Relaxed point defects in Bi2ZnO5 (Pbca)

Each is one defect in a periodic cell, named by the atoms that it adds and removes. Nearby atoms may have rearranged, and its site needn't be the most stable one. Unless it was free, the lattice is the bulk crystal's, which may come from another functional.

One interstitial F atom (Bi32FO80Zn16, charge +1), loosely relaxed in r2SCAN:
129
Lattice="-11.0477 0 0 -5.5238 0 10.0738 0 16.0292 0" pbc="T T T"
O -1.268 7.368 0.027
O -8.228 4.722 0.127
O -3.743 5.773 0.052
O -10.096 13.843 0.053
O -4.574 13.827 0.059
O -7.252 15.236 0.132
O -6.56 7.18 0.168
O -1.739 15.212 0.171
F -9.866 6.47 0.669
Bi -7.687 1.023 1.18
Bi -2.139 1.037 1.194
Bi -6.188 9.038 1.206
Bi -0.729 9.112 1.211
Bi -8.926 12.04 1.336
Bi -10.28 3.989 1.359
Bi -4.892 4.04 1.395
Zn -7.894 6.284 1.393
Zn -2.457 6.392 1.415
Bi -3.399 12.044 1.362
Zn -11.344 14.42 1.444
Zn -5.83 14.43 1.429
O -2.911 2.873 1.908
O -10.906 10.899 1.918
O -5.373 10.864 1.91
O -8.479 2.714 2.127
O -11.521 0.179 2.248
O -5.975 0.226 2.191
O -12.028 5.272 2.241
O -7.857 8.132 2.22
O -7.276 13.278 2.248
O -2.328 8.156 2.28
O -1.756 13.282 2.28
O -6.459 5.272 2.406
O -8.772 0.097 2.766
O -3.233 0.197 2.823
O -9.246 5.202 2.823
O -3.741 5.268 2.774
O -10.665 8.229 2.8
O -5.088 8.185 2.832
O -10.036 13.267 2.777
O -4.524 13.288 2.794
O -11.169 2.847 3.099
O -5.672 2.86 3.136
O -2.58 10.831 3.084
O -8.136 10.851 3.055
Zn -10.767 6.395 3.543
Bi -2.072 4.022 3.648
Zn -8.588 14.384 3.632
Zn -3.059 14.424 3.625
Zn -5.216 6.395 3.658
Bi -11.683 12.034 3.688
Bi -6.162 12.025 3.658
Bi -10.384 1.03 3.841
Bi -7.607 4.003 3.765
Bi -8.961 9.055 3.799
Bi -4.912 1.038 3.868
Bi -3.413 9.045 3.869
O -9.368 7.189 4.84
O -3.815 7.178 4.933
O -9.984 15.217 4.904
O -4.495 15.228 4.896
O -12.01 5.811 4.985
O -12.838 13.829 4.989
O -7.31 13.807 4.989
O -12.072 0.825 5.147
O -3.791 2.277 5.141
O -6.469 5.802 5.075
O -7.325 8.899 5.147
O -10.104 10.252 5.083
O -4.59 10.29 5.052
O -6.582 0.855 5.18
O -9.264 2.243 5.156
O -12.828 8.878 5.244
Bi -13.19 7.007 6.233
Bi -7.735 7.053 6.172
Bi -11.646 15.028 6.212
Bi -6.155 15.034 6.222
Zn -13.537 1.557 6.368
Bi -10.319 4.043 6.361
Bi -4.853 4.08 6.447
Zn -5.876 9.719 6.392
Bi -8.926 12.038 6.404
Bi -14.428 12.066 6.391
Zn -7.956 1.651 6.493
Zn -11.344 9.648 6.472
O -13.895 5.144 7.009
O -8.441 5.222 7.004
O -10.887 13.202 6.975
O -5.347 13.233 6.979
O -12.009 2.716 7.152
O -6.057 7.926 7.182
O -6.492 2.841 7.325
O -11.548 7.85 7.317
O -12.798 10.799 7.307
O -7.283 10.803 7.315
O -13.312 15.88 7.285
O -7.784 15.906 7.319
O -9.268 2.811 7.838
O -8.814 7.888 7.807
O -10.045 10.788 7.809
O -4.51 10.805 7.757
O -10.547 15.894 7.819
O -5.018 15.931 7.793
O -14.764 2.791 7.853
O -14.299 7.795 7.938
O -11.248 5.099 8.199
O -13.656 13.201 8.165
O -8.118 13.207 8.156
O -5.535 5.224 8.325
Bi -13.04 3.878 8.551
Zn -14.122 9.663 8.623
Zn -10.7 1.626 8.654
Zn -5.228 1.64 8.672
Zn -8.613 9.654 8.676
Bi -11.684 12.035 8.726
Bi -6.143 12.041 8.708
Bi -7.634 4.032 8.774
Bi -10.441 7.008 8.925
Bi -5.084 7.193 8.865
Bi -14.442 15.035 8.881
Bi -8.907 15.024 8.906
O -15.718 9.033 9.836
O -14.86 0.865 9.932
O -9.327 0.853 9.939
O -12.116 2.305 9.866
O -6.515 2.253 9.998
O -10.04 8.847 9.95
O -12.874 10.231 10.015
O -7.43 10.341 10.071

One interstitial F atom (Bi32FO80Zn16, atomic moments summing to 0.9 μB), loosely relaxed in r2SCAN:
129
Lattice="-11.0477 0 0 -5.5238 0 10.0738 0 16.0292 0" pbc="T T T"
O -3.838 5.773 0.086
O -6.654 7.332 0.08
O -10.094 13.802 0.051
O -4.585 13.813 0.052
F -6.764 4.818 0.248
O -1.008 7.132 0.166
O -7.275 15.2 0.158
O -1.756 15.186 0.169
Bi -7.686 1.035 1.153
Bi -2.159 1.009 1.191
Bi -11.649 9.003 1.172
Bi -6.152 9.069 1.195
Bi -10.379 3.974 1.345
Bi -3.377 12.044 1.345
Zn -7.894 6.321 1.371
Zn -2.474 6.376 1.417
Bi -8.898 12.01 1.357
Zn -11.335 14.407 1.427
Zn -5.825 14.429 1.43
Bi -4.928 4.045 1.47
O -10.872 10.845 1.899
O -5.347 10.896 1.901
O -8.393 2.847 1.972
O -2.89 2.813 1.972
O -11.525 0.161 2.24
O -5.98 0.225 2.186
O -12.032 5.213 2.235
O -2.269 8.165 2.242
O -7.784 8.137 2.252
O -7.258 13.273 2.272
O -1.724 13.259 2.266
O -6.428 5.357 2.545
O -9.263 5.266 2.695
O -8.754 0.147 2.776
O -3.263 0.134 2.787
O -3.7 5.281 2.814
O -10.558 8.18 2.805
O -5.037 8.208 2.803
O -10.017 13.251 2.777
O -4.494 13.277 2.76
O -11.134 2.849 3.135
O -8.077 10.825 3.086
O -2.597 10.872 3.092
O -5.727 2.867 3.25
Zn -10.725 6.382 3.561
Zn -8.574 14.399 3.613
Zn -3.049 14.399 3.625
Bi -7.662 4.043 3.732
Bi -2.087 3.993 3.681
Zn -5.185 6.443 3.717
Bi -11.659 11.998 3.661
Bi -6.134 12.027 3.672
Bi -10.411 0.997 3.85
Bi -3.364 9.055 3.847
Bi -4.919 1.007 3.865
Bi -8.865 9 3.858
O -11.994 5.811 4.94
O -9.253 7.122 4.863
O -3.779 7.233 4.909
O -10 15.182 4.887
O -4.504 15.179 4.886
O -12.839 13.775 4.98
O -7.319 13.793 4.986
O -12.098 0.784 5.138
O -9.26 2.194 5.124
O -3.734 2.215 5.082
O -10.03 10.235 5.084
O -4.541 10.258 5.1
O -6.574 0.809 5.194
O -6.383 5.783 5.176
O -7.232 8.839 5.219
O -12.752 8.886 5.167
Bi -13.144 7.024 6.2
Bi -11.666 14.995 6.207
Bi -6.152 15 6.226
Bi -10.375 4.036 6.324
Bi -7.656 7.006 6.278
Zn -13.531 1.567 6.402
Bi -4.979 4.018 6.358
Zn -11.326 9.686 6.437
Bi -14.431 12.021 6.413
Bi -8.892 12.025 6.405
Zn -8.008 1.602 6.474
Zn -5.794 9.642 6.47
O -14.041 5.176 6.85
O -8.476 5.179 6.993
O -10.879 13.186 6.961
O -5.358 13.186 6.975
O -12.057 2.765 7.134
O -6.596 2.77 7.301
O -11.51 7.922 7.267
O -12.78 10.789 7.306
O -7.253 10.788 7.302
O -13.332 15.856 7.278
O -7.807 15.865 7.301
O -6.021 7.902 7.362
O -14.886 2.731 7.778
O -9.356 2.813 7.826
O -14.267 7.84 7.813
O -10.016 10.785 7.813
O -4.489 10.775 7.833
O -10.567 15.877 7.802
O -5.046 15.878 7.816
O -11.352 5.273 7.928
O -8.78 7.837 7.87
O -5.713 5.163 8.128
O -13.642 13.189 8.169
O -8.125 13.188 8.171
Bi -13.179 3.979 8.531
Zn -10.76 1.623 8.622
Zn -5.268 1.614 8.654
Bi -7.69 4.009 8.737
Zn -14.082 9.616 8.662
Zn -8.589 9.63 8.671
Bi -11.669 12.031 8.722
Bi -6.144 12.013 8.728
Bi -10.496 7.008 8.904
Bi -4.884 6.973 8.884
Bi -14.443 15.012 8.892
Bi -8.922 15.014 8.896
O -12.156 2.212 9.829
O -14.887 0.829 9.938
O -9.332 0.845 9.912
O -15.5 8.8 9.94
O -10.013 8.85 9.945
O -6.527 2.22 10.002
O -14.733 5.704 10.029
O -7.292 10.217 10.006
O -12.857 10.286 10.035

One interstitial Ni atom (Bi32NiO80Zn16, charge +2), loosely relaxed in r2SCAN:
129
Lattice="-11.0477 0 0 -5.5238 0 10.0738 0 16.0292 0" pbc="T T T"
O -3.672 5.733 0.007
O -4.619 13.796 0.002
O -9.311 5.852 0.098
O -1.154 7.264 0.116
O -10.074 13.781 0.087
O -7.746 9.679 0.197
O -7.26 15.176 0.155
O -1.764 15.162 0.168
O -6.412 7.054 0.256
Ni -8.979 8.683 1.13
Bi -7.646 1.001 1.194
Bi -2.13 1.008 1.189
Bi -5.982 8.951 1.186
Bi -0.886 9.118 1.217
Bi -10.383 3.946 1.346
Bi -3.425 12.048 1.3
Bi -4.875 3.951 1.372
Zn -7.912 6.254 1.428
Zn -2.438 6.313 1.412
Bi -8.941 12.051 1.375
Zn -11.368 14.388 1.427
Zn -5.83 14.402 1.436
O -5.468 10.896 1.773
O -10.943 10.868 1.9
O -8.424 2.808 1.961
O -2.908 2.821 1.953
O -11.524 0.133 2.247
O -12.005 5.219 2.239
O -5.985 0.147 2.25
O -6.501 5.193 2.317
O -7.736 8.167 2.328
O -1.782 13.245 2.269
O -7.298 13.274 2.282
O -10.288 8.167 2.395
O -2.14 7.973 2.467
O -8.759 0.129 2.793
O -3.23 0.142 2.792
O -9.254 5.205 2.768
O -3.738 5.226 2.761
O -4.968 8.133 2.814
O -10.061 13.236 2.801
O -4.516 13.247 2.765
O -2.536 10.644 2.877
O -11.193 2.815 3.09
O -5.666 2.816 3.12
O -8.178 10.904 3.2
Zn -10.703 6.385 3.518
Zn -5.176 6.332 3.637
Zn -8.587 14.399 3.641
Zn -3.053 14.398 3.615
Bi -7.641 3.938 3.714
Bi -2.09 3.994 3.684
Bi -11.711 11.997 3.657
Bi -6.167 12.023 3.67
Bi -10.416 0.997 3.845
Bi -4.876 1.004 3.859
Bi -3.355 8.997 3.925
Bi -8.907 9.101 3.989
O -11.979 5.853 4.929
O -9.353 7.222 4.851
O -3.788 7.165 4.942
O -10.029 15.172 4.902
O -4.475 15.179 4.896
O -6.485 5.787 4.983
O -4.544 10.281 5.043
O -12.834 13.808 4.995
O -7.295 13.773 4.982
O -9.244 2.211 5.075
O -3.73 2.238 5.103
O -10.161 10.267 5.138
O -6.546 0.827 5.173
O -12.078 0.87 5.182
O -7.226 8.841 5.204
O -12.785 8.877 5.283
Bi -7.652 6.974 6.217
Bi -6.141 15.024 6.212
Bi -11.699 15.062 6.22
Bi -13.159 6.966 6.25
Zn -7.988 1.62 6.444
Bi -10.436 3.979 6.367
Bi -4.894 3.999 6.391
Zn -5.809 9.667 6.434
Bi -14.44 12.089 6.393
Bi -8.932 12.1 6.4
Zn -13.53 1.638 6.475
Zn -11.352 9.657 6.557
O -13.935 5.126 6.923
O -8.49 5.183 6.952
O -10.925 13.236 7.04
O -5.341 13.198 6.952
O -7.285 10.829 7.246
O -12.076 2.757 7.32
O -6.541 2.755 7.285
O -6.038 7.902 7.298
O -13.364 15.883 7.287
O -7.825 15.861 7.255
O -11.587 7.894 7.401
O -12.807 10.799 7.391
O -8.807 7.883 7.74
O -14.841 2.777 7.827
O -9.316 2.764 7.787
O -4.526 10.786 7.751
O -10.051 10.854 7.825
O -10.582 15.899 7.823
O -14.326 7.802 7.86
O -5.078 15.86 7.859
O -11.231 5.179 8.094
O -5.726 5.191 8.13
O -13.659 13.212 8.158
O -8.131 13.208 8.155
Zn -14.083 9.64 8.44
Zn -8.6 9.658 8.541
Zn -10.761 1.639 8.661
Zn -5.237 1.627 8.652
Bi -13.185 4.003 8.714
Bi -7.669 3.986 8.704
Bi -6.155 12.042 8.684
Bi -11.667 12.148 8.727
Bi -10.379 6.939 8.868
Bi -4.987 6.998 8.896
Bi -14.45 15.033 8.913
Bi -8.919 15.045 8.885
O -14.837 0.848 9.938
O -9.307 0.859 9.919
O -9.951 8.82 9.88
O -15.728 8.993 9.913
O -12.014 2.237 10.034
O -6.49 2.224 10.023
O -7.439 10.312 9.961

One interstitial Ni atom (Bi32NiO80Zn16, charge +4), loosely relaxed in r2SCAN:
129
Lattice="-11.0477 0 0 -5.5238 0 10.0738 0 16.0292 0" pbc="T T T"
Ni -5.524 0.004 0.001
O -3.747 5.771 0.044
O -1.839 10.286 0.012
O -6.558 7.166 0.125
O -10.033 13.809 0.068
O -4.713 14.343 0.137
O -7.225 15.222 0.107
O -1.017 7.163 0.151
O -1.627 15.267 0.156
Bi -7.872 1.006 1.223
Bi -11.683 9.014 1.19
Bi -6.168 8.996 1.188
Bi -2.049 1.043 1.283
Bi -10.475 4.036 1.332
Bi -4.909 4.011 1.326
Zn -7.99 6.377 1.393
Zn -2.478 6.378 1.399
Bi -3.366 11.903 1.401
Bi -8.89 11.974 1.383
Zn -11.312 14.346 1.462
O -8.425 2.903 1.781
O -5.868 0.168 1.909
O -10.862 10.836 1.925
Zn -5.774 14.211 1.858
O -2.99 2.788 1.986
O -5.363 10.793 1.987
O -6.541 5.24 2.242
O -7.843 8.149 2.227
O -2.299 8.137 2.238
O -11.5 0.075 2.331
O -12.09 5.25 2.277
O -1.742 13.206 2.251
O -7.297 13.197 2.388
O -3.23 0.097 2.756
O -9.331 5.23 2.754
O -3.815 5.197 2.754
O -5.074 8.128 2.797
O -10.609 8.173 2.819
O -10.037 13.238 2.801
O -8.721 0.121 2.893
O -4.481 13.131 2.886
O -11.291 2.746 3.023
O -5.756 2.767 3.031
O -2.575 10.779 3.038
O -8.124 10.8 3.107
Zn -10.78 6.388 3.603
Zn -5.24 6.36 3.616
Zn -3.024 14.351 3.602
Bi -7.668 4.036 3.659
Bi -2.161 4.002 3.689
Bi -11.656 11.957 3.674
Zn -8.629 14.33 3.714
Bi -4.838 1.063 3.814
Bi -3.407 8.974 3.84
Bi -6.176 11.816 3.771
Bi -10.45 1.014 3.922
Bi -8.928 8.994 3.857
O -4.492 15.204 4.798
O -9.307 7.143 4.884
O -3.757 7.116 4.872
O -9.237 2.284 5.012
O -11.999 5.8 5.033
O -6.519 5.769 4.973
O -4.577 10.234 5.04
O -12.852 13.769 5.006
O -10.011 15.22 5.004
O -6.561 0.814 5.07
O -3.719 2.268 5.068
O -10.056 10.264 5.103
O -7.334 13.75 5.06
O -12.819 8.922 5.202
O -7.268 8.889 5.191
O -12.078 0.835 5.28
Bi -7.647 7.04 6.218
Bi -13.169 7.063 6.233
Bi -6.122 15.02 6.152
Bi -10.399 4.217 6.303
Bi -11.734 14.974 6.26
Zn -7.945 1.702 6.36
Bi -4.92 4.078 6.402
Bi -14.414 12.033 6.384
Bi -8.906 11.997 6.416
Zn -13.551 1.684 6.474
Zn -5.794 9.643 6.471
Zn -11.337 9.681 6.46
O -8.451 5.234 6.969
O -14.001 5.256 7.036
O -10.819 13.266 7.042
O -5.283 13.288 7.051
O -12.095 2.905 7.189
O -7.852 15.911 7.18
O -6.539 2.796 7.274
O -11.501 7.91 7.276
O -5.966 7.859 7.255
O -12.761 10.84 7.322
O -7.243 10.803 7.32
O -13.343 15.938 7.319
O -9.278 2.837 7.685
O -5.074 15.958 7.745
O -14.833 2.83 7.825
O -14.275 7.898 7.837
O -8.732 7.886 7.848
O -10.033 10.797 7.834
O -4.483 10.784 7.795
O -11.212 5.243 8.086
O -13.585 13.247 8.086
Zn -10.801 1.828 8.222
O -5.714 5.198 8.152
O -10.705 15.869 8.165
O -8.148 13.132 8.293
Zn -5.262 1.686 8.613
Bi -13.21 4.135 8.674
Bi -7.685 4.059 8.691
Zn -14.097 9.657 8.674
Zn -8.584 9.658 8.682
Bi -11.666 12.027 8.749
Bi -6.098 11.998 8.741
Bi -14.524 14.992 8.792
Bi -10.408 7.041 8.887
Bi -4.892 7.021 8.886
Bi -8.7 15.03 8.853
O -14.945 0.767 9.919
O -11.86 1.693 9.938
O -15.559 8.874 9.922
O -10.018 8.871 9.949
O -9.347 0.813 9.966
O -6.539 2.226 10.007
O -12.829 10.264 10.03
O -14.738 5.75 10.065

One interstitial Ni atom (Bi32NiO80Zn16), relaxed in r2SCAN:
129
Lattice="-11.0477 0 0 -5.5238 0 10.0738 0 16.0292 0" pbc="T T T"
O -3.578 5.778 0.006
O -6.522 7.007 0.052
O -10.098 13.81 0.052
O -4.567 13.838 0.068
O -7.274 15.166 0.145
O -9.303 6.055 0.244
O -1.735 15.166 0.151
O -0.623 7.063 0.519
Bi -6.29 9.073 1.145
Bi -7.629 0.984 1.184
Bi -2.088 0.989 1.19
Bi -0.906 9.239 1.211
Zn -7.647 6.129 1.343
Bi -8.907 12.005 1.304
Bi -3.417 12.071 1.306
Bi -4.811 3.921 1.37
Zn -11.343 14.356 1.441
Zn -5.839 14.379 1.431
Bi -10.391 3.908 1.455
Zn -2.375 6.264 1.465
Ni -9.993 7.258 1.488
O -10.885 10.897 1.913
O -5.24 10.915 1.886
O -8.407 2.772 1.999
O -2.885 2.8 1.958
O -8.376 7.82 2.132
O -2.45 8.087 2.117
O -7.26 13.218 2.245
O -11.498 0.103 2.258
O -5.977 0.12 2.252
O -1.735 13.275 2.309
O -12.029 5.144 2.368
O -6.441 5.11 2.362
O -8.739 0.1 2.778
O -3.194 0.158 2.813
O -3.731 5.176 2.81
O -10.79 8.186 2.833
O -10.002 13.205 2.82
O -4.475 13.269 2.817
O -5.125 8.144 2.877
O -8.022 10.648 2.902
O -2.419 10.632 2.858
O -9.304 5.04 2.978
O -11.23 2.733 3.087
O -5.624 2.761 3.066
Zn -5.178 6.345 3.647
Bi -6.1 11.941 3.603
Zn -8.555 14.358 3.604
Zn -3.029 14.406 3.617
Bi -2.138 3.909 3.744
Bi -11.683 12.012 3.688
Bi -7.608 3.857 3.781
Zn -10.73 6.249 3.766
Bi -3.435 8.974 3.808
Bi -10.38 0.96 3.859
Bi -4.867 0.983 3.868
Bi -8.968 9.013 3.854
O -3.768 7.127 4.939
O -10.008 15.171 4.901
O -4.483 15.191 4.913
O -6.494 5.772 4.998
O -9.405 7.198 4.956
O -10.114 10.29 5.003
O -4.533 10.301 4.996
O -12.849 13.842 5.02
O -7.321 13.818 5.006
O -9.208 2.214 5.058
O -3.745 2.231 5.128
O -12.044 5.701 5.082
O -12.779 8.833 5.114
O -7.274 8.821 5.105
O -12.037 0.892 5.213
O -6.554 0.873 5.174
Bi -13.16 7.038 6.246
Bi -7.681 6.993 6.187
Bi -11.676 15.063 6.234
Bi -6.172 15.06 6.218
Bi -14.459 12.143 6.315
Bi -8.941 12.134 6.34
Bi -10.414 4.019 6.388
Bi -4.866 4.074 6.441
Zn -11.384 9.68 6.4
Zn -5.851 9.719 6.353
Zn -13.531 1.648 6.49
Zn -7.973 1.664 6.485
O -8.445 5.161 6.944
O -10.862 13.281 6.958
O -5.364 13.289 7
O -14.016 5.308 7.14
O -12.809 10.904 7.138
O -6.042 7.944 7.215
O -7.299 10.856 7.19
O -12.09 2.812 7.317
O -6.507 2.817 7.305
O -11.481 7.876 7.253
O -13.336 15.913 7.304
O -7.818 15.916 7.298
O -10.091 10.815 7.687
O -4.565 10.856 7.668
O -9.29 2.772 7.803
O -14.263 7.999 7.826
O -10.574 15.927 7.846
O -5.053 15.945 7.818
O -14.808 2.836 7.854
O -8.693 7.83 7.853
O -11.144 5.143 8.138
O -13.686 13.231 8.11
O -8.154 13.226 8.117
O -5.702 5.264 8.168
Zn -8.735 9.677 8.545
Zn -14.234 9.797 8.611
Bi -6.189 12.05 8.645
Zn -10.728 1.662 8.674
Zn -5.206 1.679 8.669
Bi -13.126 4.043 8.741
Bi -7.669 4.044 8.716
Bi -11.739 12.038 8.668
Bi -4.897 7.129 8.77
Bi -10.383 6.981 8.896
Bi -14.469 15.041 8.887
Bi -8.925 15.044 8.897
O -10.121 8.866 9.834
O -15.774 9.039 9.828
O -14.816 0.874 9.929
O -9.275 0.879 9.938
O -7.488 10.306 9.884
O -12.944 10.45 9.852
O -11.992 2.247 10.038
O -6.442 2.253 10.069

One interstitial Ni atom (Bi32NiO80Zn16, charge -2), loosely relaxed in r2SCAN:
129
Lattice="-11.0477 0 0 -5.5238 0 10.0738 0 16.0292 0" pbc="T T T"
O -3.573 5.754 0.006
O -6.503 6.976 0.024
O -10.095 13.834 0.065
O -4.581 13.856 0.054
O -9.261 6.014 0.236
O -7.276 15.166 0.154
O -1.751 15.152 0.152
O -0.594 6.905 0.453
Bi -7.628 0.99 1.178
Bi -2.088 0.979 1.184
Bi -6.3 9.076 1.159
Bi -1.007 9.269 1.158
Zn -7.631 6.141 1.33
Bi -8.941 11.991 1.334
Bi -3.42 12.067 1.329
Bi -10.399 3.943 1.445
Bi -4.811 3.917 1.371
Zn -5.839 14.364 1.45
Zn -2.36 6.241 1.461
Ni -10.019 7.239 1.463
Zn -11.338 14.349 1.461
O -5.26 10.919 1.899
O -8.408 2.788 1.982
O -2.886 2.788 1.959
O -10.807 10.904 1.978
O -8.395 7.798 2.113
O -5.97 0.124 2.241
O -11.491 0.109 2.25
O -2.499 7.957 2.263
O -7.26 13.226 2.277
O -1.728 13.272 2.324
O -12.048 5.115 2.387
O -6.452 5.103 2.359
O -8.727 0.131 2.792
O -3.188 0.155 2.814
O -3.758 5.133 2.839
O -10.003 13.26 2.837
O -4.504 13.3 2.846
O -10.779 8.111 2.885
O -8.017 10.638 2.918
O -2.463 10.625 2.871
O -9.328 5.032 2.994
O -5.239 8.147 2.967
O -11.228 2.731 3.077
O -5.635 2.752 3.058
Bi -6.113 11.94 3.618
Zn -8.551 14.378 3.6
Zn -3.033 14.398 3.627
Zn -5.19 6.332 3.66
Bi -11.661 11.964 3.664
Bi -7.622 3.86 3.777
Bi -2.141 3.885 3.758
Zn -10.754 6.271 3.771
Bi -3.465 8.921 3.808
Bi -9.001 8.978 3.83
Bi -10.386 0.971 3.863
Bi -4.869 0.98 3.861
O -10.01 15.202 4.914
O -4.476 15.223 4.925
O -6.501 5.74 5.014
O -3.786 7.089 4.973
O -9.386 7.155 4.988
O -10.111 10.272 4.997
O -4.519 10.282 4.993
O -7.337 13.842 5.018
O -9.213 2.22 5.066
O -3.745 2.22 5.121
O -12.035 5.672 5.102
O -12.793 8.823 5.127
O -7.3 8.817 5.099
O -12.883 13.859 5.054
O -12.053 0.906 5.207
O -6.559 0.885 5.168
Bi -13.149 7.033 6.242
Bi -7.666 7.005 6.198
Bi -11.69 15.075 6.236
Bi -6.172 15.075 6.221
Zn -5.846 9.715 6.329
Bi -14.456 12.123 6.304
Bi -8.952 12.137 6.293
Bi -10.396 4.046 6.39
Bi -4.858 4.076 6.417
Zn -11.383 9.673 6.388
Zn -13.53 1.663 6.498
Zn -7.971 1.681 6.486
O -8.439 5.184 6.989
O -10.846 13.323 6.969
O -5.321 13.33 6.964
O -14.006 5.293 7.138
O -12.781 10.926 7.105
O -7.248 10.936 7.063
O -11.443 7.866 7.242
O -6.021 7.946 7.211
O -12.078 2.829 7.305
O -6.5 2.822 7.292
O -13.328 15.941 7.331
O -7.804 15.947 7.315
O -10.096 10.822 7.656
O -4.557 10.841 7.667
O -14.8 2.836 7.847
O -9.276 2.79 7.814
O -14.234 7.977 7.791
O -10.569 15.958 7.828
O -5.05 15.958 7.823
O -8.661 7.855 7.882
O -11.132 5.148 8.136
O -5.682 5.237 8.126
O -13.675 13.244 8.093
O -8.149 13.261 8.056
Zn -8.769 9.71 8.567
Zn -14.247 9.769 8.631
Bi -6.226 12.06 8.623
Zn -10.714 1.679 8.672
Zn -5.194 1.687 8.668
Bi -13.117 4.057 8.739
Bi -7.641 4.057 8.726
Bi -11.747 12.041 8.662
Bi -4.867 7.087 8.759
Bi -10.358 6.989 8.896
Bi -14.471 15.038 8.891
Bi -8.94 15.047 8.881
O -15.661 8.917 9.801
O -12.94 10.484 9.822
O -7.584 10.592 9.773
O -14.81 0.882 9.929
O -9.274 0.885 9.937
O -10.084 8.85 9.876
O -11.985 2.244 10.031
O -6.44 2.239 10.063

One interstitial Ni atom (Bi32NiO80Zn16, charge -1, atomic moments summing to 0.9 μB), loosely relaxed in r2SCAN:
129
Lattice="-11.0477 0 0 -5.5238 0 10.0738 0 16.0292 0" pbc="T T T"
O -3.576 5.776 0.012
O -6.525 6.978 0.021
O -10.105 13.821 0.047
O -4.575 13.851 0.063
O -7.275 15.163 0.149
O -1.738 15.161 0.152
O -9.29 5.993 0.302
O -0.607 7.048 0.514
Bi -6.296 9.071 1.14
Bi -7.626 0.984 1.179
Bi -2.086 0.989 1.186
Bi -0.914 9.259 1.182
Zn -7.625 6.123 1.337
Bi -8.923 12.009 1.312
Bi -3.418 12.073 1.319
Bi -4.804 3.922 1.361
Zn -11.339 14.352 1.448
Zn -5.839 14.373 1.44
Bi -10.388 3.912 1.463
Zn -2.361 6.274 1.464
Ni -10.002 7.228 1.503
O -10.858 10.92 1.948
O -5.244 10.924 1.89
O -8.398 2.773 2
O -2.883 2.8 1.958
O -8.383 7.783 2.146
O -2.471 8.079 2.143
O -5.974 0.121 2.248
O -11.496 0.103 2.256
O -7.26 13.218 2.253
O -1.731 13.279 2.316
O -12.032 5.139 2.381
O -6.44 5.101 2.368
O -8.736 0.11 2.778
O -3.193 0.158 2.808
O -3.734 5.171 2.81
O -10.004 13.234 2.828
O -4.487 13.281 2.828
O -5.161 8.146 2.912
O -10.787 8.16 2.858
O -8.028 10.656 2.907
O -2.454 10.67 2.888
O -9.327 5.009 3.03
O -11.244 2.722 3.09
O -5.616 2.757 3.059
Bi -6.104 11.943 3.609
Zn -8.553 14.366 3.604
Zn -3.031 14.405 3.615
Zn -5.176 6.346 3.658
Bi -11.674 12.007 3.688
Bi -7.602 3.849 3.796
Bi -2.144 3.902 3.753
Zn -10.739 6.252 3.791
Bi -8.984 9.002 3.846
Bi -3.443 8.966 3.802
Bi -10.383 0.96 3.861
Bi -4.865 0.982 3.863
O -3.761 7.121 4.94
O -10.005 15.182 4.907
O -4.477 15.2 4.916
O -9.203 2.21 5.049
O -6.501 5.759 4.994
O -9.406 7.19 4.981
O -10.105 10.292 5.005
O -4.531 10.298 4.998
O -7.323 13.826 5.005
O -12.859 13.857 5.027
O -3.742 2.218 5.123
O -12.054 5.686 5.098
O -12.776 8.836 5.108
O -7.288 8.823 5.09
O -12.04 0.894 5.215
O -6.557 0.866 5.165
Bi -13.155 7.049 6.249
Bi -7.674 6.996 6.19
Bi -11.68 15.066 6.238
Bi -6.17 15.06 6.216
Zn -5.854 9.707 6.339
Bi -14.457 12.142 6.302
Bi -8.944 12.134 6.324
Bi -10.408 4.02 6.375
Bi -4.878 4.072 6.441
Zn -11.382 9.682 6.392
Zn -7.981 1.648 6.478
Zn -13.534 1.652 6.493
O -8.446 5.157 6.95
O -10.854 13.294 6.95
O -5.352 13.299 6.985
O -12.799 10.918 7.125
O -14.037 5.327 7.165
O -11.443 7.873 7.233
O -6.022 7.924 7.178
O -7.287 10.872 7.158
O -12.095 2.82 7.306
O -6.514 2.79 7.296
O -13.332 15.924 7.317
O -7.816 15.91 7.299
O -10.092 10.821 7.678
O -4.567 10.862 7.656
O -9.297 2.762 7.784
O -14.223 8.029 7.799
O -10.572 15.933 7.843
O -5.051 15.946 7.817
O -14.809 2.836 7.852
O -8.665 7.828 7.877
O -11.134 5.138 8.128
O -13.683 13.241 8.097
O -8.153 13.23 8.105
O -5.734 5.206 8.155
Zn -8.74 9.687 8.545
Zn -14.241 9.807 8.614
Bi -6.196 12.06 8.637
Zn -10.726 1.667 8.67
Zn -5.202 1.678 8.668
Bi -7.664 4.027 8.719
Bi -13.122 4.051 8.738
Bi -11.74 12.054 8.665
Bi -4.86 7.092 8.753
Bi -10.374 6.984 8.893
Bi -14.469 15.04 8.889
Bi -8.929 15.042 8.896
O -10.115 8.865 9.835
O -15.766 9.023 9.806
O -12.954 10.498 9.843
O -14.814 0.876 9.931
O -9.269 0.885 9.932
O -7.529 10.405 9.862
O -11.99 2.243 10.033
O -6.435 2.245 10.069
